Relaxed surfaces of Ir5Pd (Cmmm)

Miller indices refer to the conventional cell with roughly a = 3.9 Å, b = 11.7 Å, c = 3.9 Å. A slab's termination, or an adsorbate's site, needn't be the most stable one. Unless it was free, the lattice is the bulk crystal's, which may come from another functional.

A (131) slab (20 Ir and 4 Pd atoms), relaxed in r2SCAN:
24
Lattice="5.4412 0 0 -1.3597 7.0902 0 0 0 21.0583" pbc="T T F"
Pd 0.007 1.573 7.135
Ir 4.07 3.941 7.235
Ir 2.724 6.26 7.246
Ir 2.74 1.58 7.279
Ir 1.38 3.986 7.279
Ir 0.018 6.288 7.251
Ir 0.001 0.025 9.409
Ir 1.358 2.366 9.449
Ir 0 4.684 9.388
Ir 2.723 4.71 9.417
Pd 2.72 0 9.47
Ir 4.085 2.401 9.451
Ir 4.079 0.815 11.642
Ir 2.717 3.124 11.608
Ir 0.002 3.158 11.61
Ir 1.359 5.499 11.649
Pd 4.081 5.524 11.589
Ir 1.361 0.84 11.67
Ir -0.019 1.538 13.779
Ir 2.732 1.583 13.824
Ir 4.061 3.945 13.779
Ir -0.018 6.326 13.808
Ir 2.718 6.355 13.812
Pd 1.353 3.952 13.923

A (131) slab with N added as an adsorbate (40 Ir, 1 N and 8 Pd atoms), relaxed in r2SCAN with the first 24 atoms held:
49
Lattice="4.0815 7.0902 0 -6.8009 7.0902 0 0 0 21.0583" pbc="T T F"
Pd 0.007 1.573 5.885
Pd -1.352 8.663 5.885
Ir -1.371 3.941 5.985
Ir 1.38 3.986 6.029
Ir -5.423 6.288 6.001
Ir -2.717 6.26 5.996
Ir 0.018 6.288 6.001
Ir 2.724 6.26 5.996
Ir -4.061 8.67 6.029
Ir 1.38 8.67 6.029
Ir -2.731 11.032 5.985
Ir 0.02 11.076 6.029
Ir 0 4.684 8.138
Ir -1.36 11.774 8.138
Ir 0.001 0.025 8.159
Ir -1.356 2.401 8.201
Ir 1.358 2.366 8.199
Ir -2.718 4.71 8.167
Pd -4.081 7.091 8.22
Ir -1.358 7.115 8.159
Pd 1.361 7.091 8.22
Ir -2.716 9.491 8.201
Ir -0.002 9.456 8.199
Ir -4.078 11.8 8.167
Ir 0.01 3.158 10.339
Pd -1.358 5.526 10.336
Pd -2.721 12.609 10.341
Ir -2.72 3.124 10.352
Ir -4.097 5.499 10.394
Ir 1.375 5.499 10.393
Ir -5.447 7.92 10.423
Ir -2.721 7.905 10.378
Ir 0.001 7.923 10.406
Ir 2.731 7.898 10.391
Ir -4.083 10.216 10.364
Ir -1.353 10.26 10.367
Ir -0.025 1.611 12.52
Ir -1.364 3.946 12.523
Ir -1.375 8.617 12.524
Ir -0.015 6.32 12.56
Ir -5.374 6.361 12.613
Ir -2.711 6.356 12.563
Ir 2.646 6.374 12.614
Ir -4.062 8.654 12.583
Ir 1.362 8.662 12.575
Ir -2.716 10.939 12.601
Pd 1.324 3.935 12.668
Pd 0.053 11.023 12.666
N -2.724 12.599 13.585

A (131) slab with N added as an adsorbate (40 Ir, 1 N and 8 Pd atoms), relaxed in r2SCAN with the first 24 atoms held:
49
Lattice="4.0815 7.0902 0 -6.8009 7.0902 0 0 0 21.0583" pbc="T T F"
Pd 0.007 1.573 5.885
Pd -1.352 8.663 5.885
Ir -1.371 3.941 5.985
Ir 1.38 3.986 6.029
Ir -5.423 6.288 6.001
Ir -2.717 6.26 5.996
Ir 0.018 6.288 6.001
Ir 2.724 6.26 5.996
Ir -4.061 8.67 6.029
Ir 1.38 8.67 6.029
Ir -2.731 11.032 5.985
Ir 0.02 11.076 6.029
Ir 0 4.684 8.138
Ir -1.36 11.774 8.138
Ir 0.001 0.025 8.159
Ir -1.356 2.401 8.201
Ir 1.358 2.366 8.199
Ir -2.718 4.71 8.167
Pd -4.081 7.091 8.22
Ir -1.358 7.115 8.159
Pd 1.361 7.091 8.22
Ir -2.716 9.491 8.201
Ir -0.002 9.456 8.199
Ir -4.078 11.8 8.167
Pd -1.358 5.517 10.345
Pd -2.712 12.617 10.332
Ir -2.718 3.127 10.354
Ir 0.003 3.161 10.353
Ir -4.075 5.498 10.388
Ir 1.366 5.506 10.397
Ir -5.452 7.935 10.427
Ir -2.719 7.902 10.378
Ir 0.02 7.936 10.43
Ir 2.726 7.91 10.407
Ir -4.084 10.213 10.356
Ir -1.354 10.245 10.354
Ir -1.381 8.631 12.525
Ir -2.735 11.028 12.532
Ir 0.097 1.501 12.635
Ir -1.384 4.067 12.603
Ir -5.442 6.325 12.553
Ir -0.012 6.332 12.56
Ir 2.733 6.285 12.553
Ir -2.723 6.356 12.555
Ir -4.074 8.679 12.57
Pd 1.386 3.969 12.677
Ir 1.249 8.621 12.684
Pd -0.056 11.059 12.669
N -1.343 2.39 13.543

A (131) slab with O added as an adsorbate (40 Ir, 1 O and 8 Pd atoms), relaxed in r2SCAN with the first 24 atoms held:
49
Lattice="4.0815 7.0902 0 -6.8009 7.0902 0 0 0 21.0583" pbc="T T F"
Pd 0.007 1.573 5.885
Pd -1.352 8.663 5.885
Ir -1.371 3.941 5.985
Ir 1.38 3.986 6.029
Ir -5.423 6.288 6.001
Ir -2.717 6.26 5.996
Ir 0.018 6.288 6.001
Ir 2.724 6.26 5.996
Ir -4.061 8.67 6.029
Ir 1.38 8.67 6.029
Ir -2.731 11.032 5.985
Ir 0.02 11.076 6.029
Ir 0 4.684 8.138
Ir -1.36 11.774 8.138
Ir 0.001 0.025 8.159
Ir -1.356 2.401 8.201
Ir 1.358 2.366 8.199
Ir -2.718 4.71 8.167
Pd -4.081 7.091 8.22
Ir -1.358 7.115 8.159
Pd 1.361 7.091 8.22
Ir -2.716 9.491 8.201
Ir -0.002 9.456 8.199
Ir -4.078 11.8 8.167
Ir 0.012 3.157 10.343
Pd -1.359 5.525 10.335
Ir -2.722 3.124 10.354
Ir -4.097 5.499 10.395
Ir 1.374 5.501 10.394
Ir -5.446 7.92 10.419
Ir -2.72 7.904 10.369
Ir -0.001 7.925 10.402
Ir 2.727 7.899 10.39
Ir -4.083 10.215 10.362
Ir -1.354 10.26 10.363
Pd -2.721 12.608 10.354
Ir -0.026 1.59 12.519
Ir -1.366 3.944 12.523
Ir -1.381 8.624 12.519
Ir -0.014 6.323 12.554
Ir -5.376 6.369 12.622
Ir -2.713 6.351 12.555
Ir 2.654 6.377 12.626
Ir -4.054 8.651 12.572
Ir 1.366 8.654 12.567
Ir -2.724 10.93 12.611
Pd 1.332 3.935 12.672
Pd 0.04 11.022 12.671
O -2.717 12.589 13.74

A (131) slab with O added as an adsorbate (40 Ir, 1 O and 8 Pd atoms), relaxed in r2SCAN with the first 24 atoms held:
49
Lattice="4.0815 7.0902 0 -6.8009 7.0902 0 0 0 21.0583" pbc="T T F"
Pd 0.007 1.573 5.885
Pd -1.352 8.663 5.885
Ir -1.371 3.941 5.985
Ir 1.38 3.986 6.029
Ir -5.423 6.288 6.001
Ir -2.717 6.26 5.996
Ir 0.018 6.288 6.001
Ir 2.724 6.26 5.996
Ir -4.061 8.67 6.029
Ir 1.38 8.67 6.029
Ir -2.731 11.032 5.985
Ir 0.02 11.076 6.029
Ir 0 4.684 8.138
Ir -1.36 11.774 8.138
Ir 0.001 0.025 8.159
Ir -1.356 2.401 8.201
Ir 1.358 2.366 8.199
Ir -2.718 4.71 8.167
Pd -4.081 7.091 8.22
Ir -1.358 7.115 8.159
Pd 1.361 7.091 8.22
Ir -2.716 9.491 8.201
Ir -0.002 9.456 8.199
Ir -4.078 11.8 8.167
Pd -1.352 5.524 10.334
Ir -4.082 10.215 10.348
Ir -1.358 10.251 10.349
Ir -2.722 3.122 10.357
Ir 0.006 3.156 10.358
Ir -4.076 5.502 10.393
Ir 1.36 5.501 10.397
Ir -5.424 7.931 10.428
Ir -2.718 7.904 10.386
Ir -0.012 7.939 10.427
Ir 2.724 7.897 10.381
Pd -2.72 12.595 10.354
Ir -0.012 1.542 12.527
Ir -1.378 3.939 12.531
Ir -5.457 6.339 12.552
Ir -2.708 6.294 12.558
Ir -0.017 6.348 12.553
Ir 2.726 6.354 12.558
Ir -4.108 8.641 12.643
Ir -1.366 8.622 12.581
Ir 1.383 8.67 12.567
Ir -2.729 11.093 12.593
Pd 1.319 3.977 12.672
Pd 0.02 11.047 12.672
O -2.713 9.508 13.848

A (131) slab with O2H added as an adsorbate (1 H, 40 Ir, 2 O and 8 Pd atoms), relaxed in r2SCAN with the first 24 atoms held:
51
Lattice="4.0815 7.0902 0 -6.8009 7.0902 0 0 0 21.0583" pbc="T T F"
Pd 0.007 1.573 5.885
Pd -1.352 8.663 5.885
Ir -1.371 3.941 5.985
Ir 1.38 3.986 6.029
Ir -5.423 6.288 6.001
Ir -2.717 6.26 5.996
Ir 0.018 6.288 6.001
Ir 2.724 6.26 5.996
Ir -4.061 8.67 6.029
Ir 1.38 8.67 6.029
Ir -2.731 11.032 5.985
Ir 0.02 11.076 6.029
Ir 0 4.684 8.138
Ir -1.36 11.774 8.138
Ir 0.001 0.025 8.159
Ir -1.356 2.401 8.201
Ir 1.358 2.366 8.199
Ir -2.718 4.71 8.167
Pd -4.081 7.091 8.22
Ir -1.358 7.115 8.159
Pd 1.361 7.091 8.22
Ir -2.716 9.491 8.201
Ir -0.002 9.456 8.199
Ir -4.078 11.8 8.167
Pd -1.353 5.522 10.323
Ir -1.355 10.257 10.349
Pd -2.707 12.622 10.35
Ir -2.724 3.133 10.354
Ir 0.009 3.145 10.374
Ir -4.08 5.52 10.411
Ir 1.372 5.479 10.414
Ir -5.434 7.925 10.373
Ir -2.737 7.904 10.405
Ir 0.001 7.938 10.405
Ir 2.732 7.923 10.385
Ir -4.089 10.222 10.375
Ir -1.401 3.952 12.521
Ir -0.007 6.37 12.539
Ir 2.683 6.354 12.538
Ir -1.373 8.627 12.526
Ir -2.702 11.047 12.532
Ir -0.032 1.529 12.559
Ir -5.482 6.296 12.636
Ir -2.668 6.335 12.557
Ir 1.382 8.686 12.563
Pd 1.334 4.004 12.735
Ir -3.994 8.703 12.656
Pd 0.002 11.045 12.675
O -5.399 7.942 13.864
O 1.137 3.981 14.706
H 1.157 3.058 14.992

A (131) slab with O2H added as an adsorbate (1 H, 40 Ir, 2 O and 8 Pd atoms), relaxed in r2SCAN with the first 24 atoms held:
51
Lattice="4.0815 7.0902 0 -6.8009 7.0902 0 0 0 21.0583" pbc="T T F"
Pd 0.007 1.573 5.885
Pd -1.352 8.663 5.885
Ir -1.371 3.941 5.985
Ir 1.38 3.986 6.029
Ir -5.423 6.288 6.001
Ir -2.717 6.26 5.996
Ir 0.018 6.288 6.001
Ir 2.724 6.26 5.996
Ir -4.061 8.67 6.029
Ir 1.38 8.67 6.029
Ir -2.731 11.032 5.985
Ir 0.02 11.076 6.029
Ir 0 4.684 8.138
Ir -1.36 11.774 8.138
Ir 0.001 0.025 8.159
Ir -1.356 2.401 8.201
Ir 1.358 2.366 8.199
Ir -2.718 4.71 8.167
Pd -4.081 7.091 8.22
Ir -1.358 7.115 8.159
Pd 1.361 7.091 8.22
Ir -2.716 9.491 8.201
Ir -0.002 9.456 8.199
Ir -4.078 11.8 8.167
Ir -2.721 3.131 10.35
Pd -1.351 5.539 10.322
Pd -2.716 12.617 10.336
Ir -0.004 3.167 10.36
Ir -4.081 5.504 10.386
Ir 1.371 5.494 10.432
Ir -2.726 7.904 10.379
Ir 0.016 7.931 10.404
Ir 2.75 7.931 10.415
Ir -5.475 7.952 10.441
Ir -4.087 10.219 10.357
Ir -1.357 10.247 10.354
Ir -1.43 3.988 12.5
Ir -5.44 6.304 12.549
Ir -1.366 8.629 12.523
Ir -4.017 8.662 12.546
Ir -2.732 11.038 12.524
Ir 0.012 1.53 12.619
Ir -0.014 6.349 12.552
Ir -2.7 6.357 12.556
Ir 2.726 6.354 12.568
Ir 1.374 8.691 12.566
Pd 1.332 3.985 12.698
Pd -0.017 11.04 12.668
O 0.241 1.752 14.547
O 0.769 3.084 14.87
H -0.047 3.546 15.128

A (131) slab with O2H added as an adsorbate (1 H, 40 Ir, 2 O and 8 Pd atoms), relaxed in r2SCAN with the first 24 atoms held:
51
Lattice="4.0815 7.0902 0 -6.8009 7.0902 0 0 0 21.0583" pbc="T T F"
Pd 0.007 1.573 5.885
Pd -1.352 8.663 5.885
Ir -1.371 3.941 5.985
Ir 1.38 3.986 6.029
Ir -5.423 6.288 6.001
Ir -2.717 6.26 5.996
Ir 0.018 6.288 6.001
Ir 2.724 6.26 5.996
Ir -4.061 8.67 6.029
Ir 1.38 8.67 6.029
Ir -2.731 11.032 5.985
Ir 0.02 11.076 6.029
Ir 0 4.684 8.138
Ir -1.36 11.774 8.138
Ir 0.001 0.025 8.159
Ir -1.356 2.401 8.201
Ir 1.358 2.366 8.199
Ir -2.718 4.71 8.167
Pd -4.081 7.091 8.22
Ir -1.358 7.115 8.159
Pd 1.361 7.091 8.22
Ir -2.716 9.491 8.201
Ir -0.002 9.456 8.199
Ir -4.078 11.8 8.167
Pd -1.358 5.52 10.336
Ir -2.725 3.122 10.358
Ir 0.006 3.159 10.359
Ir -4.084 5.49 10.392
Ir 1.361 5.491 10.393
Ir -5.448 7.925 10.389
Ir -2.718 7.9 10.381
Ir 0.005 7.928 10.41
Ir 2.717 7.897 10.374
Ir -4.071 10.202 10.379
Ir -1.355 10.239 10.372
Pd -2.718 12.578 10.372
Ir -0.022 1.542 12.517
Ir -1.385 3.942 12.525
Ir -5.454 6.348 12.544
Ir 2.705 6.383 12.54
Ir -1.377 8.597 12.519
Ir -2.712 6.344 12.561
Ir -0.019 6.326 12.552
Ir -4.082 8.61 12.553
Ir 1.369 8.681 12.575
Ir -2.761 11.094 12.645
Pd 1.336 3.953 12.68
Pd -0.003 11.04 12.669
O -2.796 10.859 14.565
O -4.106 11.147 15.118
H -4.304 10.299 15.548

A (131) slab (20 Ir and 4 Pd atoms), relaxed in RPBE:
24
Lattice="5.5046 0 0 -1.3767 7.1725 0 0 0 21.1372" pbc="T T F"
Pd 0.005 1.59 7.121
Ir 4.114 3.99 7.237
Ir 2.753 6.328 7.248
Ir 2.768 1.602 7.278
Ir 1.397 4.028 7.282
Ir 0.015 6.356 7.25
Ir 0 0.027 9.435
Ir -0.001 4.738 9.419
Ir 2.754 4.762 9.448
Ir 1.372 2.396 9.476
Ir 4.133 2.429 9.479
Pd 1.375 7.17 9.492
Pd 4.129 5.59 11.646
Ir 4.126 0.826 11.689
Ir 1.377 0.85 11.718
Ir 0.004 3.193 11.662
Ir 2.748 3.159 11.658
Ir 1.376 5.561 11.702
Ir -0.021 1.56 13.856
Ir 2.766 1.598 13.9
Ir 4.112 3.986 13.859
Ir -0.015 6.405 13.887
Ir 2.751 6.433 13.89
Pd 1.371 3.998 14.016

A (131) slab with H added as an adsorbate (1 H, 20 Ir and 4 Pd atoms), relaxed in RPBE with the first 12 atoms held:
25
Lattice="5.5046 0 0 -1.3767 7.1725 0 0 0 21.1372" pbc="T T F"
Pd 0.005 1.59 5.871
Ir 2.768 1.602 6.028
Ir 1.397 4.028 6.032
Ir 4.114 3.99 5.987
Ir 2.753 6.328 5.998
Ir 0.015 6.356 6
Ir 0 0.027 8.185
Ir 1.372 2.396 8.226
Ir 4.133 2.429 8.229
Ir -0.001 4.738 8.169
Ir 2.754 4.762 8.198
Pd 1.375 7.17 8.242
Ir 4.126 0.812 10.439
Ir 2.747 3.144 10.424
Ir 0.006 3.178 10.42
Ir 1.376 5.54 10.438
Pd 4.13 5.561 10.4
Ir 1.378 0.839 10.463
Ir -0.017 1.54 12.597
Ir 2.764 1.566 12.647
Ir -0.012 6.395 12.625
Ir 2.755 6.418 12.627
Ir 4.122 4.024 12.687
Pd 1.373 3.984 12.773
H 4.109 3.746 14.255

A (131) slab with H added as an adsorbate (1 H, 20 Ir and 4 Pd atoms), relaxed in RPBE with the first 12 atoms held:
25
Lattice="5.5046 0 0 -1.3767 7.1725 0 0 0 21.1372" pbc="T T F"
Pd 0.005 1.59 5.871
Ir 2.768 1.602 6.028
Ir 1.397 4.028 6.032
Ir 4.114 3.99 5.987
Ir 2.753 6.328 5.998
Ir 0.015 6.356 6
Ir 0 0.027 8.185
Ir 1.372 2.396 8.226
Ir 4.133 2.429 8.229
Ir -0.001 4.738 8.169
Ir 2.754 4.762 8.198
Pd 1.375 7.17 8.242
Ir 4.124 0.82 10.432
Ir 0.004 3.196 10.415
Ir 2.744 3.163 10.413
Ir 1.372 5.565 10.446
Pd 4.127 5.59 10.393
Ir 1.381 0.842 10.46
Ir -0.019 1.563 12.604
Ir 2.772 1.613 12.634
Ir 4.111 3.969 12.605
Ir -0.05 6.394 12.681
Ir 2.792 6.42 12.686
Pd 1.367 3.969 12.774
H 1.371 6.201 13.764

A (131) slab with H added as an adsorbate (1 H, 20 Ir and 4 Pd atoms), relaxed in RPBE with the first 12 atoms held:
25
Lattice="5.5046 0 0 -1.3767 7.1725 0 0 0 21.1372" pbc="T T F"
Pd 0.005 1.59 5.871
Ir 2.768 1.602 6.028
Ir 1.397 4.028 6.032
Ir 4.114 3.99 5.987
Ir 2.753 6.328 5.998
Ir 0.015 6.356 6
Ir 0 0.027 8.185
Ir 1.372 2.396 8.226
Ir 4.133 2.429 8.229
Ir -0.001 4.738 8.169
Ir 2.754 4.762 8.198
Pd 1.375 7.17 8.242
Ir 4.122 0.817 10.433
Ir 0.003 3.186 10.414
Ir 2.751 3.158 10.418
Ir 1.374 5.55 10.441
Pd 4.13 5.578 10.386
Ir 1.377 0.849 10.463
Ir -0.011 1.533 12.594
Ir -0.029 6.394 12.627
Ir 2.75 6.425 12.627
Ir 2.756 1.558 12.689
Ir 4.095 4.022 12.651
Pd 1.335 4 12.771
H 3.256 2.945 13.772

A (131) slab with OH added as an adsorbate (1 H, 20 Ir, 1 O and 4 Pd atoms), relaxed in RPBE with the first 12 atoms held:
26
Lattice="5.5046 0 0 -1.3767 7.1725 0 0 0 21.1372" pbc="T T F"
Pd 0.005 1.59 5.871
Ir 2.768 1.602 6.028
Ir 1.397 4.028 6.032
Ir 4.114 3.99 5.987
Ir 2.753 6.328 5.998
Ir 0.015 6.356 6
Ir 0 0.027 8.185
Ir 1.372 2.396 8.226
Ir 4.133 2.429 8.229
Ir -0.001 4.738 8.169
Ir 2.754 4.762 8.198
Pd 1.375 7.17 8.242
Ir 4.14 0.818 10.428
Ir 0.02 3.187 10.408
Ir 2.778 3.155 10.433
Ir 1.373 5.558 10.443
Pd 4.135 5.576 10.398
Ir 1.389 0.818 10.498
Ir -0.024 1.56 12.605
Ir 2.714 6.456 12.597
Ir 2.778 1.592 12.651
Pd 1.424 3.966 12.717
Ir 4.14 3.965 12.677
Ir -0.034 6.42 12.719
O -0.727 5.182 14.375
H 0.038 4.762 14.814

A (131) slab with OH added as an adsorbate (1 H, 20 Ir, 1 O and 4 Pd atoms), relaxed in RPBE with the first 12 atoms held:
26
Lattice="5.5046 0 0 -1.3767 7.1725 0 0 0 21.1372" pbc="T T F"
Pd 0.005 1.59 5.871
Ir 2.768 1.602 6.028
Ir 1.397 4.028 6.032
Ir 4.114 3.99 5.987
Ir 2.753 6.328 5.998
Ir 0.015 6.356 6
Ir 0 0.027 8.185
Ir 1.372 2.396 8.226
Ir 4.133 2.429 8.229
Ir -0.001 4.738 8.169
Ir 2.754 4.762 8.198
Pd 1.375 7.17 8.242
Ir 1.373 0.84 10.433
Ir 4.125 0.812 10.42
Ir 2.757 3.147 10.436
Ir -0.002 3.18 10.423
Ir 1.372 5.54 10.424
Pd 4.128 5.544 10.423
Ir -0.012 1.52 12.579
Ir 2.75 1.543 12.633
Ir -0.002 6.412 12.615
Ir 2.74 6.423 12.615
Pd 1.362 3.987 12.738
Ir 4.105 4.044 12.732
O 4.2 3.734 14.683
H 3.312 3.875 15.061
